Relaxed surfaces of Cs2Pt13Au4Cu6Na10 (C2/m)

Miller indices refer to the conventional cell with roughly a = 9.2 Å, b = 5.4 Å, c = 28.1 Å, beta = 90.3°. A slab's termination, or an adsorbate's site, needn't be the most stable one. Unless it was free, the lattice is the bulk crystal's, which may come from another functional.

A (001) slab (4 Au, 2 Cs, 6 Cu, 10 Na and 13 Pt atoms), relaxed in r2SCAN:
35
Lattice="5.3152 0 0 2.6052 4.633 0 0 0 41.9791" pbc="T T F"
Cs 6.631 3.879 8.227
Pt 2.65 1.55 10.6
Au 5.323 1.552 10.593
Au 3.961 3.879 10.593
Na 6.593 3.856 12.154
Cu 3.894 2.278 12.698
Na 1.317 0.771 13.283
Pt 5.26 3.077 14.726
Pt 3.96 0.758 14.768
Pt 2.601 3.08 14.768
Na 1.309 0.766 16.283
Cu 6.563 3.839 16.832
Na 3.921 2.294 17.352
Pt 6.57 2.305 18.88
Pt 5.229 4.597 18.88
Cu 7.857 4.596 18.882
Na 3.886 2.273 20.462
Pt 1.217 0.712 20.99
Na 6.468 3.783 21.517
Cu 2.496 1.46 23.097
Pt 5.124 1.46 23.099
Pt 3.784 3.751 23.099
Na 6.432 3.763 24.627
Cu 3.79 2.217 25.147
Na 1.124 0.658 25.696
Pt 3.789 0.666 27.211
Pt 2.437 2.976 27.211
Pt 5.093 2.979 27.253
Na 1.116 0.653 28.696
Cu 6.459 3.778 29.281
Na 3.761 2.2 29.825
Au 6.392 2.177 31.386
Au 5.031 4.505 31.386
Pt 7.704 4.506 31.379
Cs 3.722 2.177 33.752

A (001) slab with Au4Cs2Cu6Na10Pt11 beyond the crystal's formula (12 Au, 6 Cs, 18 Cu, 30 Na and 37 Pt atoms), relaxed in r2SCAN:
103
Lattice="5.3152 0 0 2.6052 4.633 0 0 0 104.4557" pbc="T T F"
Cs 6.379 3.731 8.318
Au 5.135 1.431 10.653
Au 3.764 3.775 10.653
Na 6.497 3.8 12.203
Cu 3.929 2.298 12.732
Na 1.264 0.74 13.298
Pt 3.927 0.74 14.762
Pt 2.57 3.06 14.762
Pt 5.232 3.06 14.781
Na 1.283 0.751 16.306
Cu 6.546 3.829 16.851
Na 3.895 2.278 17.375
Pt 6.551 2.296 18.901
Pt 5.212 4.585 18.901
Cu 7.841 4.586 18.9
Na 3.868 2.263 20.483
Pt 1.201 0.703 21.011
Na 6.452 3.774 21.538
Pt 5.107 1.45 23.119
Cu 2.48 1.451 23.118
Pt 3.767 3.741 23.119
Na 6.416 3.753 24.649
Cu 3.776 2.209 25.168
Na 1.109 0.649 25.718
Pt 3.774 0.657 27.231
Pt 2.422 2.967 27.231
Pt 5.078 2.97 27.275
Na 1.102 0.644 28.719
Cu 6.445 3.77 29.3
Na 3.747 2.192 29.854
Au 6.38 2.17 31.407
Au 5.019 4.498 31.407
Pt 7.692 4.499 31.392
Cs 3.713 2.172 33.816
Cs 1.139 0.666 39.422
Au 3.786 0.667 41.832
Au 2.438 2.973 41.832
Pt 5.08 2.972 41.847
Na 1.104 0.646 43.385
Cu 6.326 3.701 43.939
Na 3.75 2.193 44.519
Pt 6.393 2.181 46.007
Pt 5.034 4.504 46.007
Pt 7.694 4.501 45.964
Na 3.742 2.189 47.52
Cu 1.076 0.629 48.071
Na 6.355 3.717 48.589
Cu 2.37 1.386 50.121
Pt 5.058 1.387 50.118
Pt 3.688 3.729 50.118
Na 6.319 3.696 51.7
Pt 3.65 2.135 52.228
Na 0.98 0.573 52.756
Pt 3.611 0.541 54.337
Pt 2.241 2.883 54.337
Cu 4.929 2.883 54.335
Na 0.944 0.552 55.867
Cu 6.224 3.64 56.385
Na 3.557 2.081 56.936
Pt 6.221 2.089 58.448
Pt 4.87 4.399 58.448
Pt 7.526 4.402 58.492
Na 3.549 2.076 59.936
Cu 0.973 0.569 60.517
Na 6.195 3.624 61.071
Pt 2.219 1.298 62.609
Au 4.862 1.297 62.624
Au 3.513 3.602 62.624
Cs 6.16 3.603 65.033
Cs 3.587 2.098 70.64
Au 6.234 2.099 73.049
Au 4.885 4.405 73.049
Pt 7.528 4.403 73.064
Na 3.552 2.078 74.602
Cu 0.854 0.499 75.156
Na 6.198 3.625 75.736
Pt 2.221 1.299 77.181
Pt 4.877 1.302 77.224
Pt 3.526 3.612 77.224
Na 6.19 3.621 78.738
Cu 3.523 2.061 79.288
Na 0.883 0.517 79.806
Pt 3.532 0.529 81.337
Pt 2.192 2.82 81.337
Cu 4.819 2.819 81.338
Na 0.847 0.496 82.918
Pt 6.098 3.567 83.445
Na 3.431 2.007 83.973
Pt 6.063 1.974 85.555
Pt 4.692 4.317 85.555
Cu 7.379 4.316 85.556
Na 3.404 1.991 87.081
Cu 0.754 0.441 87.605
Na 6.016 3.519 88.15
Pt 2.068 1.209 89.675
Pt 4.729 1.21 89.693
Pt 3.373 3.529 89.693
Na 6.035 3.53 91.158
Cu 3.37 1.971 91.724
Na 0.802 0.469 92.253
Au 3.535 0.495 93.803
Au 2.164 2.839 93.803
Cs 0.92 0.538 96.138

A (001) slab with Cs2 beyond the crystal's formula (4 Au, 4 Cs, 6 Cu, 10 Na and 13 Pt atoms), relaxed in r2SCAN:
37
Lattice="5.3152 0 0 2.6052 4.633 0 0 0 53.2575" pbc="T T F"
Cs 3.819 2.234 8.952
Cs 1.136 0.664 13.81
Au 3.782 0.665 16.233
Au 2.434 2.971 16.233
Pt 5.076 2.969 16.253
Na 1.102 0.645 17.783
Cu 6.326 3.7 18.339
Na 3.749 2.193 18.92
Pt 6.392 2.18 20.408
Pt 5.034 4.503 20.408
Pt 7.694 4.5 20.364
Na 3.742 2.189 21.921
Cu 1.075 0.629 22.471
Na 6.355 3.717 22.99
Cu 2.37 1.386 24.521
Pt 5.058 1.387 24.519
Pt 3.688 3.729 24.519
Na 6.319 3.696 26.101
Pt 3.65 2.135 26.629
Na 0.98 0.573 27.156
Pt 3.611 0.541 28.738
Pt 2.241 2.882 28.738
Cu 4.929 2.883 28.736
Na 0.944 0.552 30.268
Cu 6.224 3.641 30.786
Na 3.557 2.081 31.336
Pt 6.222 2.089 32.849
Pt 4.871 4.399 32.849
Pt 7.526 4.402 32.893
Na 3.551 2.077 34.337
Cu 0.973 0.569 34.918
Na 6.197 3.625 35.474
Pt 2.223 1.3 37.005
Au 4.865 1.299 37.025
Au 3.517 3.604 37.025
Cs 6.163 3.605 39.447
Cs 3.48 2.036 44.305
